Relaxed structures from a DFT study of the reaction O-Ti(NMe2)3* + H2O → O-Ti(NMe2)2(OH)* + HNMe2 (co-reactant's ligand exchange; following O-H* + Ti(NMe2)4 → O-Ti(NMe2)3* + HNMe2; the grafted Ti is bonded to two O of the surface) on amorphous InGaZnO4 with 6.9 OH per nm²

They can include metastable forms and reference structures, such as a clean host or a free molecule. Learned potentials proposed many of the starting structures, and made any amorphous part.

A slab (C6Ga12H33In12N3O56TiZn12), relaxed in r2SCAN+rVV10 with the first 49 atoms held:
135
Lattice="10.829 0 0 0.3179 10.7511 0 0 0 30" pbc="T T F"
H 6.159 1.301 6.038
H 9.985 6.903 6
O 6.706 1.677 6.732
H 1.832 8.44 6.737
O 10.09 6.826 6.95
O 8.868 9.608 7.05
H 6.772 5.285 7.134
O 2.513 8.651 7.381
H 3.297 10.146 7.561
Zn 3.717 7.121 7.902
Zn 6.086 3.032 8.03
O 6.423 4.947 7.963
O 2.601 5.678 8.016
In 7.698 0.346 8.124
Zn 0.766 6.134 8.088
Ga 9.493 8.29 8.071
O 3.888 10.652 8.162
O 5.386 7.717 8.442
O 4.489 2.702 9.114
O 0.259 7.92 9.051
O 1.716 3.176 9.243
Zn 1.709 9.127 9.236
Ga 4.83 9.322 9.173
O 7.258 2.042 9.269
In 2.622 1.39 9.402
H 9.552 5.044 9.396
O 10.501 5.272 9.447
O 8.415 7.617 9.45
O 6.345 10.305 9.376
In 3.377 4.463 9.578
In 6.727 6.307 9.645
O 9.246 10.39 9.787
O 0.994 0.127 9.881
O 3.435 8.628 10.243
In 5.629 1.426 10.6
O 8.09 4.944 10.619
O 4.987 5.459 10.582
Ga 10.218 0.599 10.681
O 9.913 2.411 10.734
Zn 8.079 2.971 10.749
In 10.23 7.105 10.838
In 7.68 9.351 10.783
In 0.573 3.853 10.89
O 3.678 0.929 11.12
O 2.184 5.177 11.183
Zn 4.381 7.154 11.381
O 6.286 7.765 11.385
O 6.467 2.804 11.964
Zn 2.419 8.978 11.968
O 0.558 8.515 11.878
O 6.571 0.067 11.977
O 1.532 2.332 12.103
O 10.387 5.543 12.202
Zn 5.665 4.554 12.275
Ga 8.671 4.985 12.432
O 9.97 0.335 12.53
O 8.76 8.32 12.484
Ga 2.884 1.194 12.879
O 3.324 7.329 12.913
Ga 7.097 7.556 13.054
Ga 10.293 9.333 13.113
O 8.908 3.31 13.182
O 7.172 5.728 13.217
In 2.343 5.427 13.259
O 3.032 10.112 13.335
In 10.757 2.175 13.451
In 6.519 1.241 13.613
O 4.296 4.623 13.664
O 4.435 1.665 13.9
O 6.018 8.426 14.228
Zn 4.1 8.634 14.167
O 0.979 4.071 14.426
O 1.618 1.352 14.488
O 1.193 6.643 14.633
Ga 4.718 3.255 14.806
O 10.774 9.568 14.882
O 6.598 2.907 15.007
Ga 8.386 3.376 14.978
O 7.756 10.735 15.044
H 1.675 7.315 15.145
H 6.205 5.76 15.169
Zn 1.874 10.306 15.238
O 9.697 2.118 15.423
O 9.071 5.019 15.47
Ga 10.985 5.35 15.576
Ga 6.928 9.207 15.645
Zn 9.228 0.303 15.73
O 2.955 8.709 15.785
O 8.26 7.966 15.948
In 1.509 2.629 16.123
O 6.308 5.741 16.132
O 3.569 3.332 16.272
Zn 10.168 8.407 16.366
Ga 8.055 6.222 16.5
H 3.553 8.949 16.512
H 3.556 4.27 16.608
H 4.754 5.988 16.726
H 3.351 6.675 16.652
O 10.553 6.659 16.95
O 5.647 9.448 16.916
O 1.44 0.714 17.022
O 3.807 5.901 17.01
O 0.614 4.236 17.115
H 5.595 10.366 17.2
O 9.966 10.102 17.407
H 0.693 0.487 17.59
H 9.891 2.425 18.041
H 9.278 10.107 18.078
H 7.57 3.878 18.204
Ti 10.586 5.302 18.417
N 8.407 5.812 18.369
H 6.431 5.115 18.75
C 7.469 4.771 18.824
H 8.905 7.802 18.881
H 1.992 7.963 18.884
C 9.892 2.471 19.133
H 0.252 8.209 19.074
C 8.235 7.007 19.215
H 7.207 7.389 19.173
H 10.602 1.715 19.506
H 8.892 2.165 19.485
C 1.118 7.702 19.5
N 10.245 3.792 19.599
H 2.984 5.823 19.604
N 0.921 6.268 19.559
H 7.678 4.493 19.86
H 1.917 4.522 20.167
C 2.064 5.602 20.162
H 8.471 6.773 20.26
H 1.286 8.11 20.506
C 10.173 3.862 21.042
H 2.204 5.937 21.2
H 9.16 3.635 21.413
H 10.451 4.855 21.395
H 10.847 3.127 21.508

A slab (C6Ga12H33In12N3O56TiZn12), relaxed in r2SCAN+rVV10 with the first 49 atoms held:
135
Lattice="10.829 0 0 0.3179 10.7511 0 0 0 30" pbc="T T F"
H 6.159 1.301 6.038
H 9.985 6.903 6
O 6.706 1.677 6.732
H 1.832 8.44 6.737
O 10.09 6.826 6.95
O 8.868 9.608 7.05
H 6.772 5.285 7.134
O 2.513 8.651 7.381
H 3.297 10.146 7.561
Zn 3.717 7.121 7.902
Zn 6.086 3.032 8.03
O 6.423 4.947 7.963
O 2.601 5.678 8.016
In 7.698 0.346 8.124
Zn 0.766 6.134 8.088
Ga 9.493 8.29 8.071
O 3.888 10.652 8.162
O 5.386 7.717 8.442
O 4.489 2.702 9.114
O 0.259 7.92 9.051
O 1.716 3.176 9.243
Zn 1.709 9.127 9.236
Ga 4.83 9.322 9.173
O 7.258 2.042 9.269
In 2.622 1.39 9.402
H 9.552 5.044 9.396
O 10.501 5.272 9.447
O 8.415 7.617 9.45
O 6.345 10.305 9.376
In 3.377 4.463 9.578
In 6.727 6.307 9.645
O 9.246 10.39 9.787
O 0.994 0.127 9.881
O 3.435 8.628 10.243
In 5.629 1.426 10.6
O 8.09 4.944 10.619
O 4.987 5.459 10.582
Ga 10.218 0.599 10.681
O 9.913 2.411 10.734
Zn 8.079 2.971 10.749
In 10.23 7.105 10.838
In 7.68 9.351 10.783
In 0.573 3.853 10.89
O 3.678 0.929 11.12
O 2.184 5.177 11.183
Zn 4.381 7.154 11.381
O 6.286 7.765 11.385
O 6.467 2.804 11.964
Zn 2.419 8.978 11.968
O 0.56 8.511 11.879
O 6.574 0.069 11.979
O 1.529 2.331 12.101
O 10.389 5.545 12.203
Zn 5.668 4.553 12.276
Ga 8.671 4.988 12.432
O 9.971 0.333 12.529
O 8.762 8.322 12.478
Ga 2.881 1.198 12.876
O 3.325 7.332 12.915
Ga 7.1 7.561 13.056
Ga 10.294 9.331 13.109
O 8.912 3.312 13.176
O 7.175 5.733 13.222
In 2.346 5.428 13.257
O 3.026 10.116 13.332
In 10.756 2.172 13.452
In 6.501 1.225 13.626
O 4.3 4.63 13.666
O 4.427 1.67 13.899
O 6.018 8.451 14.214
Zn 4.102 8.646 14.16
O 0.985 4.068 14.425
O 1.622 1.358 14.487
O 1.198 6.641 14.638
Ga 4.717 3.257 14.805
O 10.772 9.572 14.877
O 6.594 2.91 14.998
Ga 8.383 3.362 14.969
H 1.673 7.318 15.146
O 7.712 10.725 15.083
H 6.225 5.782 15.179
Zn 1.858 10.313 15.229
O 9.684 2.098 15.412
O 9.083 4.993 15.475
Ga 0.165 5.34 15.576
Zn 9.198 0.292 15.738
Ga 6.939 9.168 15.663
O 2.968 8.737 15.788
O 8.303 7.931 15.866
In 1.52 2.624 16.127
O 6.324 5.78 16.144
O 3.569 3.353 16.272
Zn 10.183 8.398 16.352
Ga 8.095 6.214 16.494
H 3.537 9.024 16.52
H 3.554 4.287 16.607
H 3.383 6.716 16.597
H 4.772 5.999 16.698
O 10.554 6.649 16.948
O 1.407 0.709 17.014
O 3.829 5.962 17.008
O 5.75 9.271 17.037
O 0.628 4.231 17.117
H 5.64 8.391 17.414
O 9.933 10.079 17.406
H 0.66 0.493 17.587
H 9.88 2.43 18.047
H 9.224 10.075 18.056
H 7.572 3.879 18.198
Ti 10.601 5.294 18.42
N 8.421 5.808 18.369
C 7.48 4.77 18.822
H 6.443 5.119 18.752
H 8.922 7.798 18.878
H 2.01 7.957 18.867
C 9.89 2.473 19.139
H 0.271 8.207 19.065
C 8.267 6.996 19.225
H 7.235 7.373 19.217
H 10.6 1.713 19.504
H 8.892 2.173 19.498
C 1.139 7.699 19.488
N 10.257 3.792 19.606
H 3.003 5.819 19.587
N 0.941 6.266 19.552
H 7.689 4.488 19.856
C 2.087 5.6 20.15
H 1.939 4.52 20.157
H 8.528 6.76 20.263
H 1.313 8.11 20.492
C 10.195 3.859 21.049
H 2.232 5.935 21.186
H 9.182 3.643 21.427
H 10.487 4.849 21.402
H 10.865 3.116 21.509

A slab (C6Ga12H33In12N3O56TiZn12), relaxed in r2SCAN+rVV10 with the first 49 atoms held:
135
Lattice="10.829 0 0 0.3179 10.7511 0 0 0 30" pbc="T T F"
H 6.159 1.301 6.038
H 9.985 6.903 6
O 6.706 1.677 6.732
H 1.832 8.44 6.737
O 10.09 6.826 6.95
O 8.868 9.608 7.05
H 6.772 5.285 7.134
O 2.513 8.651 7.381
H 3.297 10.146 7.561
Zn 3.717 7.121 7.902
Zn 6.086 3.032 8.03
O 6.423 4.947 7.963
O 2.601 5.678 8.016
In 7.698 0.346 8.124
Zn 0.766 6.134 8.088
Ga 9.493 8.29 8.071
O 3.888 10.652 8.162
O 5.386 7.717 8.442
O 4.489 2.702 9.114
O 0.259 7.92 9.051
O 1.716 3.176 9.243
Zn 1.709 9.127 9.236
Ga 4.83 9.322 9.173
O 7.258 2.042 9.269
In 2.622 1.39 9.402
H 9.552 5.044 9.396
O 10.501 5.272 9.447
O 8.415 7.617 9.45
O 6.345 10.305 9.376
In 3.377 4.463 9.578
In 6.727 6.307 9.645
O 9.246 10.39 9.787
O 0.994 0.127 9.881
O 3.435 8.628 10.243
In 5.629 1.426 10.6
O 8.09 4.944 10.619
O 4.987 5.459 10.582
Ga 10.218 0.599 10.681
O 9.913 2.411 10.734
Zn 8.079 2.971 10.749
In 10.23 7.105 10.838
In 7.68 9.351 10.783
In 0.573 3.853 10.89
O 3.678 0.929 11.12
O 2.184 5.177 11.183
Zn 4.381 7.154 11.381
O 6.286 7.765 11.385
O 6.467 2.804 11.964
Zn 2.419 8.978 11.968
O 0.558 8.514 11.879
O 6.571 0.067 11.977
O 1.532 2.332 12.103
O 10.388 5.543 12.202
Zn 5.666 4.554 12.275
Ga 8.671 4.985 12.432
O 9.97 0.335 12.531
O 8.761 8.32 12.484
Ga 2.884 1.195 12.879
O 3.324 7.33 12.913
Ga 7.097 7.556 13.053
Ga 10.294 9.334 13.113
O 8.908 3.309 13.181
O 7.172 5.728 13.216
In 2.344 5.427 13.259
O 3.032 10.112 13.335
In 10.757 2.176 13.451
In 6.52 1.242 13.613
O 4.296 4.622 13.663
O 4.436 1.664 13.901
O 6.02 8.426 14.228
Zn 4.101 8.636 14.165
O 0.979 4.072 14.426
O 1.618 1.352 14.489
O 1.196 6.643 14.636
Ga 4.718 3.255 14.805
O 10.774 9.569 14.883
O 6.598 2.908 15.007
Ga 8.386 3.377 14.978
O 7.757 10.736 15.043
H 1.677 7.317 15.146
H 6.211 5.759 15.171
Zn 1.875 10.307 15.239
O 9.698 2.121 15.426
O 9.072 5.021 15.464
Ga 10.985 5.352 15.575
Ga 6.926 9.208 15.645
Zn 9.228 0.305 15.729
O 2.96 8.712 15.786
O 8.258 7.97 15.958
In 1.508 2.631 16.123
O 6.314 5.741 16.134
O 3.568 3.334 16.271
Zn 10.168 8.412 16.369
Ga 8.061 6.222 16.502
H 3.563 8.956 16.508
H 3.553 4.274 16.6
H 3.361 6.692 16.627
H 4.756 5.992 16.715
O 10.547 6.661 16.947
O 5.64 9.456 16.911
O 1.439 0.715 17.023
O 3.805 5.912 16.988
O 0.616 4.24 17.116
H 5.589 10.375 17.192
O 9.967 10.107 17.409
H 0.69 0.488 17.589
H 9.903 2.429 18.069
H 9.277 10.113 18.078
H 7.593 3.859 18.192
Ti 10.594 5.308 18.418
N 8.412 5.801 18.37
H 6.443 5.083 18.745
C 7.484 4.748 18.817
H 8.887 7.794 18.89
H 1.939 8.017 18.853
H 11.031 8.223 19.11
C 9.92 2.48 19.161
C 8.23 6.987 19.224
H 7.197 7.356 19.19
H 10.64 1.73 19.526
H 8.927 2.169 19.529
H 3.001 5.883 19.545
N 0.929 6.291 19.546
C 1.093 7.729 19.497
N 10.271 3.806 19.615
H 7.697 4.466 19.852
H 1.968 4.56 20.119
C 2.097 5.642 20.12
H 8.475 6.75 20.266
H 1.289 8.128 20.502
C 10.221 3.882 21.058
H 2.251 5.971 21.157
H 9.214 3.658 21.446
H 10.506 4.877 21.401
H 10.903 3.15 21.517

A slab (C6Ga12H33In12N3O56TiZn12), relaxed in r2SCAN+rVV10 with the first 49 atoms held:
135
Lattice="10.829 0 0 0.3179 10.7511 0 0 0 30" pbc="T T F"
H 6.159 1.301 6.038
H 9.985 6.903 6
O 6.706 1.677 6.732
H 1.832 8.44 6.737
O 10.09 6.826 6.95
O 8.868 9.608 7.05
H 6.772 5.285 7.134
O 2.513 8.651 7.381
H 3.297 10.146 7.561
Zn 3.717 7.121 7.902
Zn 6.086 3.032 8.03
O 6.423 4.947 7.963
O 2.601 5.678 8.016
In 7.698 0.346 8.124
Zn 0.766 6.134 8.088
Ga 9.493 8.29 8.071
O 3.888 10.652 8.162
O 5.386 7.717 8.442
O 4.489 2.702 9.114
O 0.259 7.92 9.051
O 1.716 3.176 9.243
Zn 1.709 9.127 9.236
Ga 4.83 9.322 9.173
O 7.258 2.042 9.269
In 2.622 1.39 9.402
H 9.552 5.044 9.396
O 10.501 5.272 9.447
O 8.415 7.617 9.45
O 6.345 10.305 9.376
In 3.377 4.463 9.578
In 6.727 6.307 9.645
O 9.246 10.39 9.787
O 0.994 0.127 9.881
O 3.435 8.628 10.243
In 5.629 1.426 10.6
O 8.09 4.944 10.619
O 4.987 5.459 10.582
Ga 10.218 0.599 10.681
O 9.913 2.411 10.734
Zn 8.079 2.971 10.749
In 10.23 7.105 10.838
In 7.68 9.351 10.783
In 0.573 3.853 10.89
O 3.678 0.929 11.12
O 2.184 5.177 11.183
Zn 4.381 7.154 11.381
O 6.286 7.765 11.385
O 6.467 2.804 11.964
Zn 2.419 8.978 11.968
O 0.558 8.515 11.878
O 6.571 0.067 11.976
O 1.532 2.331 12.103
O 10.388 5.543 12.202
Zn 5.666 4.554 12.277
Ga 8.671 4.985 12.432
O 9.97 0.335 12.53
O 8.76 8.319 12.483
Ga 2.884 1.194 12.88
O 3.323 7.329 12.911
Ga 7.097 7.556 13.053
Ga 10.292 9.333 13.113
O 8.908 3.31 13.181
O 7.172 5.728 13.216
In 2.344 5.427 13.26
O 3.033 10.111 13.334
In 10.757 2.175 13.452
In 6.52 1.241 13.613
O 4.297 4.624 13.666
O 4.436 1.664 13.9
O 6.017 8.423 14.229
Zn 4.099 8.634 14.168
O 0.978 4.07 14.425
O 1.618 1.351 14.488
O 1.203 6.64 14.642
Ga 4.718 3.254 14.806
O 10.773 9.568 14.881
O 6.598 2.906 15.008
Ga 8.386 3.376 14.978
O 7.755 10.733 15.042
H 6.196 5.77 15.178
H 1.684 7.314 15.152
Zn 1.872 10.306 15.238
O 9.696 2.118 15.423
O 9.072 5.019 15.47
Ga 0.158 5.349 15.578
Ga 6.927 9.205 15.645
Zn 9.225 0.302 15.732
O 2.949 8.707 15.782
O 8.26 7.965 15.948
In 1.51 2.629 16.124
O 6.308 5.742 16.139
O 3.571 3.324 16.274
Zn 10.168 8.406 16.365
Ga 8.057 6.221 16.502
H 3.542 8.94 16.515
H 3.565 4.258 16.623
H 3.348 6.642 16.683
H 4.76 5.975 16.751
O 5.646 9.449 16.916
O 1.438 0.713 17.021
O 3.817 5.879 17.045
O 10.551 6.658 16.952
O 0.615 4.236 17.115
H 5.585 10.37 17.187
O 9.965 10.101 17.407
H 0.69 0.488 17.59
H 9.891 2.424 18.031
H 9.276 10.103 18.077
H 7.562 3.885 18.215
Ti 10.585 5.302 18.419
N 8.408 5.816 18.372
C 7.466 4.781 18.832
H 6.43 5.13 18.757
H 8.919 7.804 18.878
H 2.025 7.955 18.948
H 0.277 8.203 19.038
C 9.886 2.467 19.122
C 8.244 7.014 19.215
H 7.218 7.403 19.172
H 10.592 1.709 19.498
H 8.883 2.162 19.468
C 1.117 7.698 19.515
N 10.239 3.787 19.594
N 0.918 6.264 19.568
H 2.978 5.82 19.663
H 7.675 4.507 19.869
H 1.899 4.518 20.198
C 2.045 5.597 20.198
H 8.48 6.782 20.26
H 1.229 8.111 20.527
C 10.153 3.853 21.036
H 2.16 5.932 21.239
H 9.137 3.628 21.398
H 10.431 4.845 21.394
H 10.823 3.116 21.506

A slab (C4Ga12H26In12N2O56TiZn12), relaxed in r2SCAN+rVV10 with the first 49 atoms held:
125
Lattice="10.829 0 0 0.3179 10.7511 0 0 0 30" pbc="T T F"
H 6.159 1.301 6.038
H 9.985 6.903 6
O 6.706 1.677 6.732
H 1.832 8.44 6.737
O 10.09 6.826 6.95
O 8.868 9.608 7.05
H 6.772 5.285 7.134
O 2.513 8.651 7.381
H 3.297 10.146 7.561
Zn 3.717 7.121 7.902
Zn 6.086 3.032 8.03
O 6.423 4.947 7.963
O 2.601 5.678 8.016
In 7.698 0.346 8.124
Zn 0.766 6.134 8.088
Ga 9.493 8.29 8.071
O 3.888 10.652 8.162
O 5.386 7.717 8.442
O 4.489 2.702 9.114
O 0.259 7.92 9.051
O 1.716 3.176 9.243
Zn 1.709 9.127 9.236
Ga 4.83 9.322 9.173
O 7.258 2.042 9.269
In 2.622 1.39 9.402
H 9.552 5.044 9.396
O 10.501 5.272 9.447
O 8.415 7.617 9.45
O 6.345 10.305 9.376
In 3.377 4.463 9.578
In 6.727 6.307 9.645
O 9.246 10.39 9.787
O 0.994 0.127 9.881
O 3.435 8.628 10.243
In 5.629 1.426 10.6
O 8.09 4.944 10.619
O 4.987 5.459 10.582
Ga 10.218 0.599 10.681
O 9.913 2.411 10.734
Zn 8.079 2.971 10.749
In 10.23 7.105 10.838
In 7.68 9.351 10.783
In 0.573 3.853 10.89
O 3.678 0.929 11.12
O 2.184 5.177 11.183
Zn 4.381 7.154 11.381
O 6.286 7.765 11.385
O 6.467 2.804 11.964
Zn 2.419 8.978 11.968
O 0.55 8.53 11.868
O 6.562 0.068 11.978
O 1.538 2.328 12.193
O 10.396 5.545 12.198
Zn 5.673 4.562 12.288
Ga 8.679 4.984 12.431
O 9.984 0.348 12.532
O 8.748 8.314 12.464
Ga 2.919 1.225 12.868
O 3.312 7.349 12.904
Ga 7.092 7.552 13.058
Ga 10.253 9.337 13.093
O 8.911 3.327 13.207
O 7.182 5.728 13.212
In 2.323 5.434 13.265
O 3 10.156 13.316
In 10.757 2.178 13.529
In 6.527 1.252 13.613
O 4.29 4.649 13.675
O 4.429 1.706 13.895
O 5.995 8.425 14.216
Zn 4.09 8.625 14.181
O 0.946 4.094 14.419
O 1.22 6.689 14.645
O 1.546 1.32 14.714
Ga 4.754 3.293 14.818
O 10.722 9.535 14.854
O 6.606 2.902 15.002
Ga 8.385 3.415 15.01
Zn 1.784 10.191 14.975
O 7.758 10.727 15.018
H 1.738 7.313 15.189
H 5.924 5.89 15.252
O 9.672 2.142 15.449
O 9.073 5.032 15.571
Ga 0.185 5.428 15.593
Ga 6.906 9.221 15.632
O 2.878 8.752 15.731
Zn 9.18 0.344 15.799
O 8.206 7.938 15.89
In 1.434 2.724 16.221
O 6.176 5.644 16.151
O 3.616 3.271 16.302
Zn 10.081 8.439 16.418
Ga 7.889 6.212 16.474
H 3.449 8.952 16.487
H 3.732 4.068 16.837
O 5.572 9.482 16.839
O 10.525 6.707 17.005
O 0.865 4.503 17.105
H 5.674 10.317 17.305
O 9.87 10.107 17.418
O 0.848 1.38 17.702
H 10.655 10.565 17.766
Ti 10.347 5.275 18.314
H 10.229 2.771 18.394
H 7.312 4.06 18.396
N 8.255 5.953 18.367
H 1.413 1.404 18.48
O 9.801 3.579 18.728
H 8.88 7.955 18.734
H 6.281 5.409 18.927
C 7.296 4.997 18.95
H 0.931 7.706 19.005
H 7.149 7.675 18.977
C 8.146 7.233 19.096
N 0.249 5.942 19.915
H 7.567 4.776 19.987
C 0.941 7.214 19.978
H 8.328 7.068 20.162
H 1.988 7.078 20.284
H 0.466 7.882 20.71
H 10.549 4.301 21.1
C 0.255 5.245 21.185
H 1.282 5.039 21.518
H 10.605 5.854 21.965

A slab (C4Ga12H26In12N2O56TiZn12), relaxed in r2SCAN+rVV10 with the first 49 atoms held:
125
Lattice="10.829 0 0 0.3179 10.7511 0 0 0 30" pbc="T T F"
H 6.159 1.301 6.038
H 9.985 6.903 6
O 6.706 1.677 6.732
H 1.832 8.44 6.737
O 10.09 6.826 6.95
O 8.868 9.608 7.05
H 6.772 5.285 7.134
O 2.513 8.651 7.381
H 3.297 10.146 7.561
Zn 3.717 7.121 7.902
Zn 6.086 3.032 8.03
O 6.423 4.947 7.963
O 2.601 5.678 8.016
In 7.698 0.346 8.124
Zn 0.766 6.134 8.088
Ga 9.493 8.29 8.071
O 3.888 10.652 8.162
O 5.386 7.717 8.442
O 4.489 2.702 9.114
O 0.259 7.92 9.051
O 1.716 3.176 9.243
Zn 1.709 9.127 9.236
Ga 4.83 9.322 9.173
O 7.258 2.042 9.269
In 2.622 1.39 9.402
H 9.552 5.044 9.396
O 10.501 5.272 9.447
O 8.415 7.617 9.45
O 6.345 10.305 9.376
In 3.377 4.463 9.578
In 6.727 6.307 9.645
O 9.246 10.39 9.787
O 0.994 0.127 9.881
O 3.435 8.628 10.243
In 5.629 1.426 10.6
O 8.09 4.944 10.619
O 4.987 5.459 10.582
Ga 10.218 0.599 10.681
O 9.913 2.411 10.734
Zn 8.079 2.971 10.749
In 10.23 7.105 10.838
In 7.68 9.351 10.783
In 0.573 3.853 10.89
O 3.678 0.929 11.12
O 2.184 5.177 11.183
Zn 4.381 7.154 11.381
O 6.286 7.765 11.385
O 6.467 2.804 11.964
Zn 2.419 8.978 11.968
O 0.545 8.538 11.866
O 6.557 0.065 11.98
O 1.538 2.326 12.22
O 10.399 5.547 12.195
Zn 5.673 4.562 12.289
Ga 8.681 4.987 12.43
O 9.989 0.359 12.537
O 8.741 8.317 12.471
Ga 2.926 1.225 12.854
O 3.307 7.354 12.9
Ga 7.084 7.548 13.06
Ga 10.245 9.348 13.084
O 8.914 3.331 13.197
O 7.179 5.726 13.208
In 2.311 5.435 13.267
O 2.977 10.168 13.322
In 6.518 1.252 13.615
In 10.769 2.197 13.574
O 4.28 4.651 13.665
O 4.417 1.704 13.895
O 5.981 8.412 14.216
Zn 4.076 8.619 14.189
O 0.951 4.097 14.43
O 1.184 6.711 14.607
O 1.505 1.321 14.808
Ga 4.743 3.299 14.81
O 10.688 9.557 14.854
O 6.591 2.909 14.984
Ga 8.362 3.435 14.994
Zn 1.772 10.191 14.974
O 7.721 10.723 15.039
H 1.712 7.318 15.162
H 5.968 5.895 15.324
O 9.623 2.152 15.449
O 9.073 5.043 15.543
Ga 0.177 5.443 15.587
Ga 6.865 9.214 15.646
Zn 9.168 0.347 15.749
O 2.844 8.735 15.72
O 8.162 7.947 15.955
O 6.226 5.622 16.213
In 1.469 2.76 16.296
O 3.644 3.278 16.311
Zn 10.057 8.435 16.375
Ga 7.941 6.199 16.534
H 3.401 8.921 16.49
O 5.513 9.498 16.827
H 3.802 4.044 16.879
O 10.494 6.727 16.974
O 0.935 4.595 17.094
H 5.513 10.399 17.164
O 10.05 10.149 17.357
H 0.456 0.908 17.782
O 0.921 1.731 17.982
H 9.548 10.255 18.169
H 7.466 3.976 18.404
Ti 10.472 5.323 18.368
N 8.335 5.901 18.416
H 10.602 2.863 18.624
H 0.987 7.852 18.814
H 8.912 7.897 18.818
O 10.057 3.651 18.903
C 7.42 4.895 18.986
H 6.389 5.265 18.985
H 7.18 7.581 19.065
C 8.188 7.16 19.172
C 1.08 7.422 19.812
N 0.426 6.129 19.881
H 7.715 4.655 20.011
H 2.15 7.337 20.049
H 8.381 6.983 20.235
H 0.64 8.124 20.535
H 10.907 4.541 21.198
C 0.558 5.518 21.188
H 1.616 5.391 21.459
H 10.927 6.149 21.962

A slab (C4Ga12H26In12N2O56TiZn12), relaxed in r2SCAN+rVV10 with the first 49 atoms held:
125
Lattice="10.829 0 0 0.3179 10.7511 0 0 0 30" pbc="T T F"
H 6.159 1.301 6.038
H 9.985 6.903 6
O 6.706 1.677 6.732
H 1.832 8.44 6.737
O 10.09 6.826 6.95
O 8.868 9.608 7.05
H 6.772 5.285 7.134
O 2.513 8.651 7.381
H 3.297 10.146 7.561
Zn 3.717 7.121 7.902
Zn 6.086 3.032 8.03
O 6.423 4.947 7.963
O 2.601 5.678 8.016
In 7.698 0.346 8.124
Zn 0.766 6.134 8.088
Ga 9.493 8.29 8.071
O 3.888 10.652 8.162
O 5.386 7.717 8.442
O 4.489 2.702 9.114
O 0.259 7.92 9.051
O 1.716 3.176 9.243
Zn 1.709 9.127 9.236
Ga 4.83 9.322 9.173
O 7.258 2.042 9.269
In 2.622 1.39 9.402
H 9.552 5.044 9.396
O 10.501 5.272 9.447
O 8.415 7.617 9.45
O 6.345 10.305 9.376
In 3.377 4.463 9.578
In 6.727 6.307 9.645
O 9.246 10.39 9.787
O 0.994 0.127 9.881
O 3.435 8.628 10.243
In 5.629 1.426 10.6
O 8.09 4.944 10.619
O 4.987 5.459 10.582
Ga 10.218 0.599 10.681
O 9.913 2.411 10.734
Zn 8.079 2.971 10.749
In 10.23 7.105 10.838
In 7.68 9.351 10.783
In 0.573 3.853 10.89
O 3.678 0.929 11.12
O 2.184 5.177 11.183
Zn 4.381 7.154 11.381
O 6.286 7.765 11.385
O 6.467 2.804 11.964
Zn 2.419 8.978 11.968
O 0.556 8.51 11.882
O 6.569 0.068 11.97
O 1.533 2.325 12.103
O 10.388 5.543 12.203
Zn 5.669 4.56 12.275
Ga 8.675 4.975 12.435
O 9.977 0.334 12.536
O 8.756 8.322 12.471
Ga 2.89 1.203 12.882
O 3.308 7.33 12.903
Ga 7.099 7.557 13.062
Ga 10.283 9.327 13.11
O 8.919 3.309 13.216
O 7.186 5.729 13.218
In 2.328 5.439 13.258
O 3.014 10.125 13.332
In 10.76 2.177 13.451
In 6.507 1.234 13.607
O 4.299 4.648 13.674
O 4.433 1.704 13.897
O 5.972 8.436 14.196
Zn 4.062 8.64 14.172
O 0.953 4.079 14.386
O 1.608 1.354 14.506
O 1.232 6.649 14.705
Ga 4.774 3.293 14.811
O 10.732 9.513 14.891
O 6.619 2.861 15.021
Ga 8.398 3.346 15.015
O 7.764 10.709 15.003
H 5.757 5.85 15.131
H 1.747 7.307 15.219
Zn 1.817 10.304 15.242
O 9.707 2.089 15.477
O 9.047 4.976 15.582
Ga 0.198 5.349 15.592
Ga 6.925 9.194 15.596
Zn 9.226 0.259 15.73
O 8.185 7.833 15.729
O 2.864 8.7 15.734
O 6.032 5.592 16.02
In 1.476 2.621 16.132
O 3.606 3.254 16.281
Ga 7.746 6.145 16.333
Zn 10.051 8.285 16.322
H 3.373 8.783 16.551
H 3.708 4.043 16.827
O 1.374 0.699 17.024
O 10.499 6.582 17.046
O 5.772 9.386 16.982
O 0.724 4.276 17.091
H 5.673 10.309 17.234
O 9.833 9.97 17.372
H 9.505 2.74 17.524
H 0.676 0.474 17.65
H 9.138 9.993 18.036
O 9.266 3.389 18.201
Ti 10.064 5.058 18.157
N 8.059 5.935 18.243
H 6.922 4.153 18.289
H 8.939 7.815 18.653
C 7.019 5.082 18.846
H 7.166 7.799 18.795
H 6.053 5.599 18.852
C 8.081 7.218 18.966
H 0.72 7.218 19.367
H 7.291 4.834 19.878
N 10.643 5.406 19.908
H 8.182 7.03 20.04
C 0.578 6.589 20.247
H 1.568 6.318 20.638
H 9.855 3.652 20.733
C 10.43 4.526 21.038
H 10.896 7.18 21.019
H 0.558 4.184 21.456
H 9.887 5.043 21.841
